Relaxed structures: Fm-3m NaCl(110) on P21/m In6S7(100)

3 cells of NaCl(110) on 1 of In6S7(100), with [1-10] along [010]; the film is strained by +3.4% and −1.0% in the plane and −0.1% along its normal. The learned potential PET-MAD placed the film on the substrate, for up to three pairs of terminations. DFT then relaxed up to 6 Å on each side of the interface, with the rest of the substrate held and the rest of the film rigid, and the same atoms of each slab alone.

The interface (30 Cl, 36 In, 30 Na and 42 S atoms), relaxed in r2SCAN+rVV10:
138
Lattice="3.8858 0 0 0 17.2124 0 0 0 60.48" pbc="T T F"
S 2.257 5.088 7.164
In 2.748 1.835 7.674
S 2.956 14.369 7.78
In 0.33 5.202 8.635
In 2.922 12.339 9.037
S 2.922 9.79 9.176
S 1.029 0.164 9.542
In 2.953 15.68 9.879
S 3.18 3.328 10.153
S 0.859 6.584 10.641
S 0.981 12.489 10.615
In 0.978 9.935 10.846
In 0.981 1.917 11.498
In 2.839 5.446 11.98
In 2.917 14.372 12.355
S 2.914 0.894 12.781
S 0.971 4.009 13.248
S 2.914 11.964 13.211
In 0.971 8.779 13.371
S 2.914 7.221 13.9
S 0.971 14.934 13.932
In 2.914 2.609 14.658
In 0.971 12.507 14.91
S 0.971 9.977 15.697
S 0.971 1.334 15.877
In 2.914 16.22 15.927
S 2.914 4.317 16.53
In 0.971 6.644 16.48
S 2.914 12.887 16.71
In 2.914 10.357 17.497
In 0.971 3.042 17.749
S 2.914 7.931 18.475
S 0.971 15.643 18.507
In 2.914 14.085 19.036
S 2.914 1.643 19.159
S 0.971 10.9 19.195
S 0.971 4.757 19.627
In 0.971 8.52 20.073
In 0.971 0.131 20.466
In 2.914 3.636 20.874
In 2.914 12.46 21.267
S 2.914 16.223 21.714
S 2.914 10.08 22.145
S 0.971 2.125 22.181
In 0.971 6.895 22.304
S 2.914 5.337 22.833
S 0.971 13.05 22.865
In 2.914 0.725 23.591
In 0.971 10.623 23.844
S 0.971 8.093 24.63
S 0.971 16.663 24.811
In 2.914 14.336 24.861
In 0.971 4.76 25.413
S 2.914 2.433 25.463
S 2.914 11.003 25.644
In 2.914 8.473 26.43
In 0.971 1.159 26.682
S 2.914 6.047 27.408
S 0.971 13.759 27.44
In 2.914 12.201 27.97
S 0.971 9.016 28.129
S 2.914 16.972 28.092
S 1.034 2.956 28.457
In 0.967 6.654 28.972
In 1.028 15.528 29.362
In 2.972 1.906 29.715
In 2.917 10.977 30.576
S 2.991 14.407 30.726
S 0.786 0.432 30.978
S 2.889 8.452 31.043
In 1.045 5.268 31.33
S 2.977 3.619 31.649
S 0.976 11.224 32.273
In 3.424 16.026 32.542
In 0.904 8.654 32.702
In 1.199 2.156 33.543
S 1.177 6.337 33.542
S 1.505 16.216 34.025
Cl 3.325 9.032 35.063
Na 3.16 5.667 35.428
Na 3.348 11.665 35.551
Cl 3.172 2.793 35.813
Cl 3.385 14.213 35.947
Na 3.332 16.935 36.026
Na 1.323 8.639 37.385
Cl 1.275 5.819 37.466
Cl 1.389 11.37 37.543
Na 1.275 2.895 37.718
Na 1.414 14.238 37.728
Cl 1.366 0.027 37.811
Na 3.257 5.786 39.539
Cl 3.278 8.591 39.467
Cl 3.258 2.927 39.634
Na 3.309 11.434 39.558
Cl 3.313 14.306 39.675
Na 3.297 17.192 39.695
Cl 1.345 0 41.571
Na 1.345 2.869 41.571
Cl 1.345 5.737 41.571
Na 1.345 8.606 41.571
Cl 1.345 11.475 41.571
Na 1.345 14.344 41.571
Na 3.287 0 43.531
Cl 3.287 2.869 43.531
Na 3.287 5.737 43.531
Cl 3.287 8.606 43.531
Na 3.287 11.475 43.531
Cl 3.287 14.344 43.531
Cl 1.345 0 45.491
Na 1.345 2.869 45.491
Cl 1.345 5.737 45.491
Na 1.345 8.606 45.491
Cl 1.345 11.475 45.491
Na 1.345 14.344 45.491
Na 3.287 0 47.45
Cl 3.287 2.869 47.45
Na 3.287 5.737 47.45
Cl 3.287 8.606 47.45
Na 3.287 11.475 47.45
Cl 3.287 14.344 47.45
Cl 1.345 -0.001 49.426
Na 1.342 2.869 49.381
Cl 1.345 5.737 49.426
Na 1.342 8.607 49.381
Cl 1.345 11.474 49.426
Na 1.342 14.344 49.381
Na 3.293 0.003 51.441
Cl 3.286 2.868 51.356
Na 3.293 5.741 51.441
Cl 3.286 8.605 51.356
Na 3.293 11.478 51.441
Cl 3.286 14.342 51.356
Na 1.341 2.873 53.165
Na 1.341 8.611 53.165
Na 1.341 14.348 53.165
Cl 1.349 5.735 53.348
Cl 1.349 11.473 53.348
Cl 1.349 17.21 53.348

The strained slab of Fm-3m NaCl(110) alone (30 Cl and 30 Na atoms), relaxed in r2SCAN+rVV10:
60
Lattice="3.8858 0 0 0 17.2124 0 0 0 30.72" pbc="T T F"
Cl 3.287 2.859 6.52
Cl 3.283 8.598 6.521
Cl 3.275 14.336 6.521
Na 3.272 0.008 6.701
Na 3.28 5.746 6.701
Na 3.269 11.479 6.702
Na 1.347 2.862 8.424
Na 1.341 8.606 8.427
Na 1.33 14.34 8.425
Cl 1.338 5.73 8.513
Cl 1.33 11.469 8.514
Cl 1.331 17.201 8.515
Na 3.285 0 10.491
Cl 3.284 2.861 10.45
Na 3.281 5.734 10.494
Cl 3.282 8.6 10.451
Na 3.275 11.472 10.494
Cl 3.28 14.339 10.451
Na 1.341 2.865 12.423
Cl 1.341 5.734 12.423
Na 1.341 8.602 12.423
Cl 1.341 11.471 12.423
Na 1.341 14.34 12.423
Cl 1.341 17.209 12.423
Cl 3.284 2.865 14.383
Na 3.284 5.734 14.383
Cl 3.284 8.602 14.383
Na 3.284 11.471 14.383
Cl 3.284 14.34 14.383
Na 3.284 17.209 14.383
Na 1.341 2.865 16.343
Cl 1.341 5.734 16.343
Na 1.341 8.602 16.343
Cl 1.341 11.471 16.343
Na 1.341 14.34 16.343
Cl 1.341 17.209 16.343
Cl 3.284 2.865 18.302
Na 3.284 5.734 18.302
Cl 3.284 8.602 18.302
Na 3.284 11.471 18.302
Cl 3.284 14.34 18.302
Na 3.284 17.209 18.302
Na 1.338 2.865 20.233
Na 1.338 8.603 20.233
Na 1.338 14.34 20.233
Cl 1.341 5.733 20.278
Cl 1.341 11.471 20.278
Cl 1.341 17.208 20.278
Cl 3.283 2.864 22.208
Cl 3.283 8.601 22.208
Cl 3.283 14.339 22.208
Na 3.289 0 22.293
Na 3.289 5.737 22.293
Na 3.289 11.475 22.293
Na 1.337 2.869 24.017
Na 1.337 8.607 24.017
Na 1.337 14.344 24.017
Cl 1.345 5.732 24.2
Cl 1.345 11.469 24.2
Cl 1.345 17.207 24.2

The interface (30 Cl, 36 In, 30 Na and 42 S atoms), relaxed in r2SCAN+rVV10:
138
Lattice="3.8858 0 0 0 17.2124 0 0 0 60.48" pbc="T T F"
In 1.604 8.182 7.154
S 2.642 5.654 7.393
S 2.95 14.439 7.837
In 0.734 5.016 8.881
In 2.924 12.444 9.086
S 2.963 9.79 9.213
S 1.01 0.207 9.591
In 2.95 15.823 9.936
S 3.119 3.475 10.209
S 0.984 12.449 10.651
S 1.001 6.647 10.756
In 1.03 9.939 10.948
In 0.937 1.861 11.524
In 2.936 5.43 12.043
In 2.915 14.412 12.391
S 2.914 0.894 12.847
S 0.971 4.009 13.315
S 2.914 11.964 13.278
In 0.971 8.779 13.438
S 2.914 7.221 13.967
S 0.971 14.934 13.999
In 2.914 2.609 14.725
In 0.971 12.507 14.977
S 0.971 9.977 15.764
S 0.971 1.334 15.944
In 2.914 16.22 15.994
In 0.971 6.644 16.547
S 2.914 4.317 16.597
S 2.914 12.887 16.777
In 2.914 10.357 17.564
In 0.971 3.042 17.816
S 2.914 7.931 18.542
S 0.971 15.643 18.574
In 2.914 14.085 19.103
S 2.914 1.643 19.226
S 0.971 10.9 19.263
S 0.971 4.757 19.693
In 0.971 8.52 20.14
In 0.971 0.131 20.533
In 2.914 3.636 20.941
In 2.914 12.46 21.334
S 2.914 16.223 21.781
S 0.971 2.125 22.248
S 2.914 10.08 22.212
In 0.971 6.895 22.371
S 2.914 5.337 22.9
S 0.971 13.05 22.932
In 2.914 0.725 23.658
In 0.971 10.623 23.91
S 0.971 8.093 24.697
In 2.914 14.336 24.928
S 0.971 16.663 24.877
S 2.914 2.433 25.53
In 0.971 4.76 25.48
S 2.914 11.003 25.71
In 2.914 8.473 26.497
In 0.971 1.159 26.749
S 2.914 6.047 27.475
S 0.971 13.759 27.507
In 2.914 12.201 28.036
S 0.971 9.016 28.196
S 2.914 16.972 28.159
S 0.95 3.06 28.399
In 0.975 6.579 29.108
In 0.946 15.492 29.457
In 2.888 2.062 29.667
In 2.949 10.612 30.363
S 0.965 0.47 30.892
S 2.959 8.159 30.993
S 2.883 14.562 30.97
In 0.954 4.994 31.423
S 2.898 3.378 31.793
S 1.004 10.934 32.036
In 2.843 16.715 32.394
In 1.058 8.448 32.676
S 0.873 6.202 33.589
In 0.799 13.728 33.687
S 0.871 16.459 34.01
Cl 2.677 9.024 34.977
Na 2.804 5.391 35.408
Cl 2.786 2.737 35.739
Na 2.76 11.534 35.742
Cl 2.767 14.225 35.936
Na 2.796 0.108 35.95
Na 0.842 8.552 37.359
Cl 0.843 5.802 37.476
Na 0.842 2.889 37.574
Cl 0.819 11.388 37.591
Na 0.828 14.342 37.814
Cl 0.845 17.13 37.804
Cl 2.78 8.589 39.448
Na 2.782 5.728 39.513
Cl 2.782 2.886 39.605
Na 2.772 11.394 39.611
Na 2.783 0.04 39.68
Cl 2.775 14.257 39.677
Na 0.836 2.844 41.566
Cl 0.836 5.713 41.566
Na 0.836 8.581 41.566
Cl 0.836 11.45 41.566
Na 0.836 14.319 41.566
Cl 0.836 17.188 41.566
Cl 2.779 2.844 43.526
Na 2.779 5.713 43.526
Cl 2.779 8.581 43.526
Na 2.779 11.45 43.526
Cl 2.779 14.319 43.526
Na 2.779 17.188 43.526
Na 0.836 2.844 45.486
Cl 0.836 5.713 45.486
Na 0.836 8.581 45.486
Cl 0.836 11.45 45.486
Na 0.836 14.319 45.486
Cl 0.836 17.188 45.486
Cl 2.779 2.844 47.445
Na 2.779 5.713 47.445
Cl 2.779 8.581 47.445
Na 2.779 11.45 47.445
Cl 2.779 14.319 47.445
Na 2.779 17.188 47.445
Na 0.833 2.845 49.375
Cl 0.836 5.712 49.421
Na 0.833 8.582 49.375
Cl 0.836 11.45 49.421
Na 0.833 14.319 49.375
Cl 0.836 17.187 49.421
Cl 2.778 2.843 51.351
Na 2.784 5.716 51.436
Cl 2.778 8.58 51.351
Na 2.784 11.454 51.436
Cl 2.778 14.318 51.351
Na 2.784 17.191 51.436
Na 0.832 2.848 53.159
Na 0.832 8.586 53.159
Na 0.832 14.323 53.159
Cl 0.84 5.711 53.343
Cl 0.84 11.448 53.343
Cl 0.84 17.186 53.343

The interface (30 Cl, 36 In, 30 Na and 42 S atoms), relaxed in r2SCAN+rVV10:
138
Lattice="3.8858 0 0 0 17.2124 0 0 0 60.48" pbc="T T F"
S 0.864 11.903 6.64
S 2.322 5.773 6.899
In 0.778 9.01 6.949
In 2.818 12.104 8.221
In 0.373 5.335 8.291
S 1.019 0.325 9.209
S 2.854 9.769 9.309
S 3.065 3.527 9.831
S 0.969 12.912 10.008
In 2.962 16.423 10.313
S 0.85 6.712 10.369
In 0.907 10.511 10.864
In 0.986 2.16 11.079
In 2.806 5.522 11.542
In 2.893 14.264 11.948
S 2.914 0.894 12.424
S 0.971 4.009 12.892
S 2.914 11.964 12.855
In 0.971 8.779 13.014
S 2.914 7.221 13.544
S 0.971 14.934 13.576
In 2.914 2.609 14.302
In 0.971 12.507 14.554
S 0.971 9.977 15.34
S 0.971 1.334 15.521
In 2.914 16.22 15.571
In 0.971 6.644 16.123
S 2.914 4.317 16.173
S 2.914 12.887 16.354
In 2.914 10.357 17.14
In 0.971 3.042 17.392
S 2.914 7.931 18.118
S 0.971 15.643 18.15
In 2.914 14.085 18.68
S 2.914 1.643 18.802
S 0.971 10.9 18.839
S 0.971 4.757 19.27
In 0.971 8.52 19.716
In 0.971 0.131 20.11
In 2.914 3.636 20.517
In 2.914 12.46 20.911
S 2.914 16.223 21.357
S 0.971 2.125 21.825
S 2.914 10.08 21.788
In 0.971 6.895 21.947
S 2.914 5.337 22.477
S 0.971 13.05 22.509
In 2.914 0.725 23.235
In 0.971 10.623 23.487
S 0.971 8.093 24.273
In 2.914 14.336 24.504
S 0.971 16.663 24.454
S 2.914 2.433 25.106
In 0.971 4.76 25.056
S 2.914 11.003 25.287
In 2.914 8.473 26.073
In 0.971 1.159 26.326
S 2.914 6.047 27.052
S 0.971 13.759 27.084
In 2.914 12.201 27.613
S 2.914 16.972 27.735
S 0.971 9.016 27.772
S 0.994 2.751 28.371
In 0.982 6.708 28.698
In 1.041 15.423 29.049
In 2.921 1.545 29.645
In 2.962 10.508 29.789
S 2.995 14.223 30.22
In 0.938 4.563 30.391
S 2.922 8.066 30.651
S 0.813 0.131 30.859
S 1.02 11.201 31.298
S 2.88 3.408 31.49
In 3.469 15.53 32.3
In 1.031 8.905 32.375
S 1.523 15.04 33.676
In 3.051 12.014 33.898
S 2.983 9.067 33.998
Cl 1.082 11.843 36.141
Cl 0.964 0.82 36.245
Cl 1.011 6.16 36.19
Na 1.03 8.871 36.209
Na 0.991 15.385 36.323
Na 0.993 3.502 36.368
Na 2.922 0.701 38.132
Na 2.953 6.29 38.086
Cl 2.969 9.148 38.145
Na 2.993 11.982 38.117
Cl 2.943 14.902 38.095
Cl 2.939 3.479 38.243
Cl 0.998 0.556 40.127
Cl 1.009 6.322 40.131
Na 1.017 9.147 40.112
Cl 1.025 12.061 40.093
Na 1.005 14.926 40.119
Na 1.002 3.477 40.163
Na 2.952 0.576 42.089
Cl 2.952 3.445 42.089
Na 2.952 6.314 42.089
Cl 2.952 9.182 42.089
Na 2.952 12.051 42.089
Cl 2.952 14.92 42.089
Cl 1.009 0.576 44.048
Na 1.009 3.445 44.048
Cl 1.009 6.314 44.048
Na 1.009 9.182 44.048
Cl 1.009 12.051 44.048
Na 1.009 14.92 44.048
Na 2.952 0.576 46.008
Cl 2.952 3.445 46.008
Na 2.952 6.314 46.008
Cl 2.952 9.182 46.008
Na 2.952 12.051 46.008
Cl 2.952 14.92 46.008
Cl 1.009 0.576 47.968
Na 1.009 3.445 47.968
Cl 1.009 6.314 47.968
Na 1.009 9.182 47.968
Cl 1.009 12.051 47.968
Na 1.009 14.92 47.968
Na 2.949 0.577 49.898
Cl 2.952 3.445 49.943
Na 2.949 6.314 49.898
Cl 2.952 9.182 49.943
Na 2.949 12.052 49.898
Cl 2.952 14.919 49.943
Cl 1.008 0.575 51.873
Cl 1.008 6.313 51.873
Cl 1.008 12.05 51.873
Na 1.014 3.448 51.959
Na 1.014 9.186 51.959
Na 1.014 14.923 51.959
Na 2.948 0.581 53.682
Na 2.948 6.318 53.682
Na 2.948 12.056 53.682
Cl 2.956 3.443 53.865
Cl 2.956 9.18 53.865
Cl 2.956 14.918 53.865
